Relaxed structures: Ge0.875Sn0.125/Si0.625Ge0.28125Sn0.09375 on Ge(001)

Each layer is strained to the substrate's lattice, and an alloy is one quasirandom cell.

Bulk Si0.625Ge0.28125Sn0.09375, strained in its (001) plane (9 Ge, 20 Si and 3 Sn atoms), relaxed in r2SCAN+rVV10:
32
Lattice="7.9903 0 0 0 7.9903 0 0 0 11.0935" pbc="T T T"
Si 3.993 4.036 0.699
Ge 3.998 7.946 0.693
Ge 0.002 0.006 0.911
Si 0.004 3.99 0.921
Si 5.941 0.009 2.139
Si 2.052 4.02 2.124
Si 5.941 3.989 2.103
Si 2.053 7.968 2.161
Si 2.136 2.008 3.407
Si 5.852 2.004 3.398
Si 2.019 5.984 3.51
Ge 5.972 5.988 3.504
Si 4.001 2.005 4.833
Sn 7.981 2.004 4.832
Si 0.026 5.986 4.867
Si 3.97 5.987 4.856
Si 3.992 7.989 6.137
Si 4.016 3.999 6.157
Si 7.967 4.111 6.298
Si 0.005 7.875 6.28
Ge 2.051 0.002 7.575
Ge 2.048 3.99 7.563
Si 5.939 4.044 7.557
Ge 5.939 7.94 7.567
Si 2.088 2.004 8.924
Ge 5.908 2.031 8.902
Ge 2.127 5.984 8.983
Si 5.854 5.958 8.951
Sn 0.025 2.025 10.413
Ge 3.972 2.028 10.399
Si 4.023 5.96 10.41
Sn 7.957 5.965 10.423

A superlattice of the two layers (55 Ge, 32 Si and 9 Sn atoms), relaxed in r2SCAN:
96
Lattice="7.9903 0 0 0 7.9903 0 0 0 34.2077" pbc="T T T"
Ge 4.008 3.993 0.725
Ge 4 7.988 0.733
Ge 7.982 4.133 0.767
Ge 0.006 7.847 0.777
Ge 2.001 4.036 2.138
Ge 5.994 4.03 2.196
Ge 2.004 7.943 2.183
Ge 5.997 7.946 2.193
Ge 1.909 2.019 3.489
Ge 6.087 1.992 3.569
Ge 2.037 5.96 3.648
Ge 5.959 5.988 3.69
Ge 0.048 2.016 5.046
Sn 3.955 2.01 5.049
Ge 0.024 5.969 5.049
Ge 3.975 5.962 5.154
Ge 0.102 7.98 6.436
Ge 0.024 4.003 6.528
Ge 3.873 7.925 6.573
Ge 3.98 4.039 6.662
Sn 6.024 0.055 7.97
Ge 6.035 3.963 7.989
Ge 1.963 4.021 8.067
Ge 1.946 7.955 8.052
Ge 1.913 1.991 9.447
Ge 6.09 2.092 9.522
Ge 1.972 5.991 9.565
Sn 5.99 5.923 9.655
Ge 0.027 2.018 11.01
Sn 3.981 2.012 11.02
Ge 0.102 5.983 11.113
Ge 3.872 5.979 11.134
Ge 0.021 0.011 12.475
Ge 0.045 3.992 12.499
Ge 3.948 4.055 12.615
Ge 3.972 7.93 12.591
Ge 6.03 4.025 13.93
Ge 6.031 7.961 13.945
Ge 1.955 3.999 14.014
Ge 1.956 7.987 13.987
Ge 6.075 2.005 15.324
Ge 1.911 1.996 15.386
Ge 1.958 5.994 15.439
Ge 6.03 5.985 15.42
Ge 3.997 5.968 16.818
Sn 4.006 2.017 16.881
Ge 7.977 2.025 16.866
Ge 7.986 5.973 16.907
Ge 7.986 0.013 18.306
Si 7.987 3.992 18.291
Si 3.994 4.119 18.33
Ge 3.994 7.867 18.338
Si 1.998 4.033 19.638
Si 5.989 4.018 19.622
Si 1.998 7.96 19.691
Si 5.987 7.977 19.671
Si 2.105 2.014 20.922
Si 5.881 2.009 20.903
Si 1.968 5.983 21.049
Ge 6.027 5.988 21.06
Si 4.003 2.009 22.327
Sn 7.978 2.007 22.385
Si 3.969 5.987 22.359
Si 0.032 5.985 22.458
Si 3.992 0.002 23.653
Si 4.017 3.998 23.677
Si 0.006 7.884 23.846
Si 7.968 4.103 23.868
Ge 2.062 0.007 25.123
Ge 2.058 3.987 25.115
Si 5.931 4.042 25.107
Ge 5.931 7.942 25.115
Si 2.096 2.004 26.484
Ge 5.905 2.032 26.462
Ge 2.132 5.984 26.54
Si 5.852 5.957 26.507
Sn 0.029 2.025 27.982
Ge 3.973 2.029 27.964
Si 4.027 5.958 27.975
Sn 7.958 5.964 27.992
Si 3.996 4.032 29.363
Ge 4.002 7.948 29.351
Ge 0.004 0.006 29.587
Si 0.008 3.988 29.598
Si 5.932 0.013 30.814
Si 2.066 4.017 30.805
Si 5.934 3.981 30.779
Si 2.068 7.967 30.833
Si 2.149 2.001 32.094
Si 5.846 2.001 32.096
Si 2.04 5.987 32.192
Ge 5.958 5.989 32.173
Sn 0 1.994 33.506
Si 3.999 1.997 33.549
Si 0.021 5.99 33.492
Si 3.982 5.989 33.572
